Relaxed crystal structures

Zn2V3O8 (P63mc), relaxed in r2SCAN+U:
{"group": "P6_3mc", "cell": {"a": 5.806, "c": 9.385}, "sites": [["Zn", "2b", "1/3", "2/3", 0], ["Zn", "2b", "1/3", "2/3", 0.3998], ["V", "6c", 0.161, 0.839, 0.6813], ["O", "2a", 0, 0, 0.0689], ["O", "2b", "1/3", "2/3", 0.791], ["O", "6c", 0.1632, 0.8368, 0.2792], ["O", "6c", 0.4832, 0.5168, 0.5624]]}

Mn2VO5 (Pnma), relaxed in r2SCAN+U:
{"group": "Pnma", "cell": {"a": 7.162, "b": 6.688, "c": 8.218}, "sites": [["Mn", "4a", 0, 0, 0], ["Mn", "4c", 0.3664, 0.75, 0.2252], ["V", "4c", 0.3785, 0.25, 0.144], ["O", "4c", 0.1111, 0.75, 0.1574], ["O", "4c", 0.1791, 0.25, 1.027], ["O", "4c", 0.558, 0.25, 0.0169], ["O", "8d", 0.3726, 0.4618, 0.2665]]}

AgZn3V4O12 (R-3), relaxed in r2SCAN+U:
{"group": "R-3", "cell": {"a": 10.307, "c": 6.434}, "sites": [["Ag", "3a", 0, 0, 0], ["Zn", "9e", 0.5, 0, 0], ["V", "3b", 0, 0, 0.5], ["V", "9d", 0.5, 0, 0.5], ["O", "18f", 0.024, 0.1619, 0.6645], ["O", "18f", 0.0317, 0.2637, 0.0796]]}

NaZn3V4O12 (R-3), relaxed in r2SCAN+U:
{"group": "R-3", "cell": {"a": 10.29, "c": 6.386}, "sites": [["Na", "3a", 0, 0, 0], ["Zn", "9e", 0.5, 0, 0], ["V", "3b", 0, 0, 0.5], ["V", "9d", 0.5, 0, 0.5], ["O", "18f", 0.0238, 0.161, 0.6669], ["O", "18f", 0.0317, 0.2612, 0.0788]]}
